Relaxed structures from a DFT study of CH3NCH adsorbed on N/Ti-terminated TiN(100)

They can include metastable forms and reference structures, such as a clean host or a free molecule. Learned potentials proposed many of the starting structures, and made any amorphous part.

A slab (C2H4N49Ti48), relaxed in rev-vdW-DF2 with the first 48 atoms held:
103
Lattice="10.7848 0 0 -4.148 9.9552 0 0 0 25" pbc="T T F"
N 0.01 0 6
Ti 2.084 0.415 6
N 4.158 0.83 6
Ti 6.232 1.244 6
N 8.306 1.659 6
Ti -0.405 2.074 6
N 1.669 2.489 6
Ti 3.743 2.904 6
N 5.817 3.318 6
Ti 7.891 3.733 6
N -0.82 4.148 6
Ti 1.254 4.563 6
N 3.328 4.978 6
Ti 5.402 5.392 6
N 7.476 5.807 6
Ti -1.234 6.222 6
N 0.84 6.637 6
Ti 2.914 7.052 6
N 4.988 7.466 6
Ti 7.062 7.881 6
N -1.649 8.296 6
Ti 0.425 8.711 6
N 2.499 9.126 6
Ti 4.573 9.54 6
Ti 0.01 0 8.115
N 2.084 0.415 8.115
Ti 4.158 0.83 8.115
N 6.232 1.244 8.115
Ti 8.306 1.659 8.115
N -0.405 2.074 8.115
Ti 1.669 2.489 8.115
N 3.743 2.904 8.115
Ti 5.817 3.318 8.115
N 7.891 3.733 8.115
Ti -0.82 4.148 8.115
N 1.254 4.563 8.115
Ti 3.328 4.978 8.115
N 5.402 5.392 8.115
Ti 7.476 5.807 8.115
N -1.234 6.222 8.115
Ti 0.84 6.637 8.115
N 2.914 7.052 8.115
Ti 4.988 7.466 8.115
N 7.062 7.881 8.115
Ti -1.649 8.296 8.115
N 0.425 8.711 8.115
Ti 2.499 9.126 8.115
N 4.573 9.54 8.115
Ti 2.079 0.441 10.231
N 4.156 0.833 10.244
Ti 6.231 1.243 10.22
N 8.312 1.661 10.242
Ti -0.379 2.079 10.231
Ti 3.715 2.914 10.224
N 5.812 3.318 10.242
Ti 7.893 3.733 10.213
N -0.816 4.148 10.244
Ti 1.274 4.541 10.224
Ti 5.38 5.388 10.234
N 7.47 5.805 10.242
Ti -1.235 6.221 10.22
N 0.84 6.632 10.242
Ti 2.918 7.03 10.234
Ti 7.061 7.88 10.222
N -1.65 8.302 10.242
Ti 0.424 8.713 10.213
N 2.499 9.119 10.242
Ti 4.572 9.54 10.222
N 0.011 0.001 10.251
N 1.67 2.49 10.255
N 3.327 4.975 10.255
N 4.987 7.465 10.251
Ti 0.014 0.006 12.247
Ti 4.16 0.824 12.233
Ti 8.304 1.659 12.233
Ti 5.82 3.317 12.229
Ti -0.826 4.148 12.233
Ti 7.476 5.805 12.235
Ti 0.837 6.64 12.229
Ti 4.985 7.463 12.246
Ti -1.649 8.295 12.233
Ti 2.497 9.125 12.235
N 3.782 2.881 12.286
N 1.219 4.59 12.286
N 2.087 0.411 12.4
N 6.235 1.242 12.386
N -0.41 2.075 12.4
Ti 1.677 2.501 12.425
N 7.891 3.732 12.381
Ti 3.323 4.971 12.378
N 5.407 5.389 12.404
N -1.238 6.224 12.385
N 2.908 7.054 12.404
N 7.061 7.882 12.388
N 0.423 8.711 12.38
N 4.573 9.54 12.388
C 2.179 3.253 14.474
N 2.898 4.333 14.458
H 1.927 2.87 15.494
C 3.342 5.002 15.676
H 4.444 5.055 15.693
H 2.965 6.038 15.692
H 2.991 4.473 16.578

A slab (C2H4N49Ti48), relaxed in rev-vdW-DF2 with the first 48 atoms held:
103
Lattice="10.7848 0 0 -4.148 9.9552 0 0 0 25" pbc="T T F"
N 0.01 0 6
Ti 2.084 0.415 6
N 4.158 0.83 6
Ti 6.232 1.244 6
N 8.306 1.659 6
Ti -0.405 2.074 6
N 1.669 2.489 6
Ti 3.743 2.904 6
N 5.817 3.318 6
Ti 7.891 3.733 6
N -0.82 4.148 6
Ti 1.254 4.563 6
N 3.328 4.978 6
Ti 5.402 5.392 6
N 7.476 5.807 6
Ti -1.234 6.222 6
N 0.84 6.637 6
Ti 2.914 7.052 6
N 4.988 7.466 6
Ti 7.062 7.881 6
N -1.649 8.296 6
Ti 0.425 8.711 6
N 2.499 9.126 6
Ti 4.573 9.54 6
Ti 0.01 0 8.115
N 2.084 0.415 8.115
Ti 4.158 0.83 8.115
N 6.232 1.244 8.115
Ti 8.306 1.659 8.115
N -0.405 2.074 8.115
Ti 1.669 2.489 8.115
N 3.743 2.904 8.115
Ti 5.817 3.318 8.115
N 7.891 3.733 8.115
Ti -0.82 4.148 8.115
N 1.254 4.563 8.115
Ti 3.328 4.978 8.115
N 5.402 5.392 8.115
Ti 7.476 5.807 8.115
N -1.234 6.222 8.115
Ti 0.84 6.637 8.115
N 2.914 7.052 8.115
Ti 4.988 7.466 8.115
N 7.062 7.881 8.115
Ti -1.649 8.296 8.115
N 0.425 8.711 8.115
Ti 2.499 9.126 8.115
N 4.573 9.54 8.115
N 0.009 -0.001 10.247
Ti 2.075 0.409 10.219
N 4.162 0.831 10.24
Ti 6.264 1.244 10.231
Ti -0.43 2.064 10.237
N 1.667 2.487 10.238
Ti 3.745 2.902 10.206
N 5.815 3.319 10.24
Ti 7.891 3.723 10.213
N -0.818 4.151 10.237
Ti 1.258 4.564 10.204
N 3.328 4.973 10.234
Ti 5.399 5.399 10.22
N 7.478 5.808 10.235
Ti -1.233 6.224 10.207
N 0.838 6.634 10.236
Ti 2.916 7.055 10.227
N 4.988 7.471 10.233
Ti 7.054 7.892 10.221
N -1.647 8.294 10.236
Ti 0.431 8.709 10.22
N 2.499 9.126 10.247
Ti 4.571 9.548 10.229
N 8.305 1.658 10.26
Ti 0.128 0.004 12.244
Ti 4.142 0.84 12.229
Ti 1.674 2.5 12.227
Ti 5.784 3.328 12.231
Ti -0.793 4.165 12.226
Ti 3.313 4.965 12.227
Ti 7.496 5.803 12.226
Ti 0.833 6.616 12.228
Ti 5.006 7.354 12.218
Ti -1.629 8.281 12.231
Ti 2.388 9.08 12.245
Ti 8.28 1.833 12.334
N 2.09 0.416 12.391
N 6.22 1.238 12.361
N -0.392 2.075 12.37
N 3.742 2.902 12.38
N 7.888 3.764 12.41
N 1.254 4.56 12.381
N 5.402 5.377 12.391
N -1.231 6.223 12.38
N 2.916 7.045 12.4
N 7.059 7.878 12.392
N 0.42 8.707 12.39
N 4.585 9.465 12.611
C 4.503 9.773 13.957
N 8.418 1.065 14.311
H 4.632 8.981 14.726
C 8.317 1.449 15.694
H 7.327 1.891 15.899
H 9.074 2.214 15.937
H 8.46 0.589 16.373

A slab (C2H4N49Ti48), relaxed in rev-vdW-DF2 with the first 48 atoms held:
103
Lattice="10.7848 0 0 -4.148 9.9552 0 0 0 25" pbc="T T F"
N 0.01 0 6
Ti 2.084 0.415 6
N 4.158 0.83 6
Ti 6.232 1.244 6
N 8.306 1.659 6
Ti -0.405 2.074 6
N 1.669 2.489 6
Ti 3.743 2.904 6
N 5.817 3.318 6
Ti 7.891 3.733 6
N -0.82 4.148 6
Ti 1.254 4.563 6
N 3.328 4.978 6
Ti 5.402 5.392 6
N 7.476 5.807 6
Ti -1.234 6.222 6
N 0.84 6.637 6
Ti 2.914 7.052 6
N 4.988 7.466 6
Ti 7.062 7.881 6
N -1.649 8.296 6
Ti 0.425 8.711 6
N 2.499 9.126 6
Ti 4.573 9.54 6
Ti 0.01 0 8.115
N 2.084 0.415 8.115
Ti 4.158 0.83 8.115
N 6.232 1.244 8.115
Ti 8.306 1.659 8.115
N -0.405 2.074 8.115
Ti 1.669 2.489 8.115
N 3.743 2.904 8.115
Ti 5.817 3.318 8.115
N 7.891 3.733 8.115
Ti -0.82 4.148 8.115
N 1.254 4.563 8.115
Ti 3.328 4.978 8.115
N 5.402 5.392 8.115
Ti 7.476 5.807 8.115
N -1.234 6.222 8.115
Ti 0.84 6.637 8.115
N 2.914 7.052 8.115
Ti 4.988 7.466 8.115
N 7.062 7.881 8.115
Ti -1.649 8.296 8.115
N 0.425 8.711 8.115
Ti 2.499 9.126 8.115
N 4.573 9.54 8.115
N 0.01 0.004 10.24
Ti 2.082 0.416 10.206
N 4.154 0.827 10.234
Ti 6.234 1.248 10.227
N 8.307 1.66 10.247
Ti -0.417 2.104 10.23
N 1.671 2.487 10.24
Ti 3.751 2.903 10.22
N 5.821 3.321 10.234
Ti 7.899 3.735 10.226
Ti 1.245 4.559 10.214
N 3.329 4.98 10.235
Ti 5.415 5.389 10.221
N 7.476 5.806 10.248
Ti -1.234 6.195 10.238
N 0.842 6.64 10.237
Ti 2.915 7.053 10.207
N 4.985 7.468 10.236
Ti 7.06 7.871 10.219
N -1.65 8.293 10.238
Ti 0.424 8.715 10.204
N 2.497 9.124 10.236
Ti 4.569 9.546 10.221
N -0.821 4.147 10.259
Ti 4.153 0.811 12.227
Ti 8.307 1.54 12.245
Ti 1.691 2.462 12.23
Ti 5.707 3.293 12.219
Ti 3.317 4.994 12.226
Ti 7.435 5.918 12.244
Ti 0.845 6.668 12.226
Ti 4.966 7.48 12.231
Ti -1.64 8.305 12.227
Ti 2.482 9.112 12.228
Ti -4.122 9.945 12.229
Ti -0.649 4.19 12.334
N 2.084 0.413 12.38
N 6.225 1.244 12.4
N -0.405 2.06 12.361
N 3.73 2.898 12.391
N 1.284 4.572 12.41
N 5.4 5.389 12.392
N -1.239 6.234 12.37
N 2.913 7.056 12.38
N 7.06 7.887 12.391
N 0.423 8.71 12.381
N 4.571 9.535 12.39
N 7.817 3.717 12.618
C 8.139 3.758 13.964
N -1.404 4.019 14.312
H 7.36 3.58 14.736
C -0.999 4.062 15.692
H -0.24 3.287 15.894
H -0.542 5.038 15.926
H 8.934 3.902 16.378

A slab (C2H4N49Ti48), relaxed in rev-vdW-DF2 with the first 48 atoms held:
103
Lattice="10.7848 0 0 -4.148 9.9552 0 0 0 25" pbc="T T F"
N 0.01 0 6
Ti 2.084 0.415 6
N 4.158 0.83 6
Ti 6.232 1.244 6
N 8.306 1.659 6
Ti -0.405 2.074 6
N 1.669 2.489 6
Ti 3.743 2.904 6
N 5.817 3.318 6
Ti 7.891 3.733 6
N -0.82 4.148 6
Ti 1.254 4.563 6
N 3.328 4.978 6
Ti 5.402 5.392 6
N 7.476 5.807 6
Ti -1.234 6.222 6
N 0.84 6.637 6
Ti 2.914 7.052 6
N 4.988 7.466 6
Ti 7.062 7.881 6
N -1.649 8.296 6
Ti 0.425 8.711 6
N 2.499 9.126 6
Ti 4.573 9.54 6
Ti 0.01 0 8.115
N 2.084 0.415 8.115
Ti 4.158 0.83 8.115
N 6.232 1.244 8.115
Ti 8.306 1.659 8.115
N -0.405 2.074 8.115
Ti 1.669 2.489 8.115
N 3.743 2.904 8.115
Ti 5.817 3.318 8.115
N 7.891 3.733 8.115
Ti -0.82 4.148 8.115
N 1.254 4.563 8.115
Ti 3.328 4.978 8.115
N 5.402 5.392 8.115
Ti 7.476 5.807 8.115
N -1.234 6.222 8.115
Ti 0.84 6.637 8.115
N 2.914 7.052 8.115
Ti 4.988 7.466 8.115
N 7.062 7.881 8.115
Ti -1.649 8.296 8.115
N 0.425 8.711 8.115
Ti 2.499 9.126 8.115
N 4.573 9.54 8.115
Ti 2.086 0.418 10.227
N 4.159 0.834 10.234
Ti 6.224 1.255 10.221
N 8.309 1.657 10.236
Ti -0.398 2.072 10.221
N 1.669 2.49 10.247
Ti 3.742 2.911 10.226
N 5.816 3.318 10.248
Ti 7.882 3.728 10.219
N -0.816 4.149 10.24
Ti 1.287 4.563 10.23
Ti 5.377 5.382 10.238
N 7.474 5.806 10.238
Ti -1.233 6.221 10.206
N 0.837 6.638 10.24
Ti 2.913 7.041 10.214
N 4.989 7.47 10.237
Ti 7.065 7.882 10.204
N -1.65 8.291 10.234
Ti 0.422 8.718 10.22
N 2.5 9.127 10.235
Ti 4.574 9.542 10.207
N -4.139 9.953 10.236
N 3.328 4.976 10.259
Ti 4.177 0.718 12.219
Ti 8.326 1.644 12.231
Ti 1.559 2.443 12.245
Ti 5.935 3.323 12.244
Ti -0.835 4.159 12.229
Ti 7.481 5.819 12.227
Ti 0.806 6.647 12.231
Ti 5.014 7.484 12.226
Ti -1.664 8.284 12.227
Ti 2.518 9.122 12.226
Ti 6.641 9.934 12.228
Ti 3.302 5.152 12.334
N 2.087 0.409 12.4
N 6.23 1.241 12.393
N -0.409 2.07 12.39
N 7.897 3.735 12.391
N 1.242 4.557 12.361
N 5.415 5.393 12.37
N -1.236 6.221 12.38
N 2.91 7.082 12.41
N 7.062 7.879 12.381
N 0.424 8.696 12.391
N 4.576 9.542 12.38
N 3.756 2.829 12.618
C 3.673 3.142 13.964
N 3.436 4.389 14.312
H 3.81 2.355 14.736
C 3.334 4.781 15.693
H 2.339 5.214 15.896
H 4.083 5.556 15.928
H 3.488 3.928 16.377
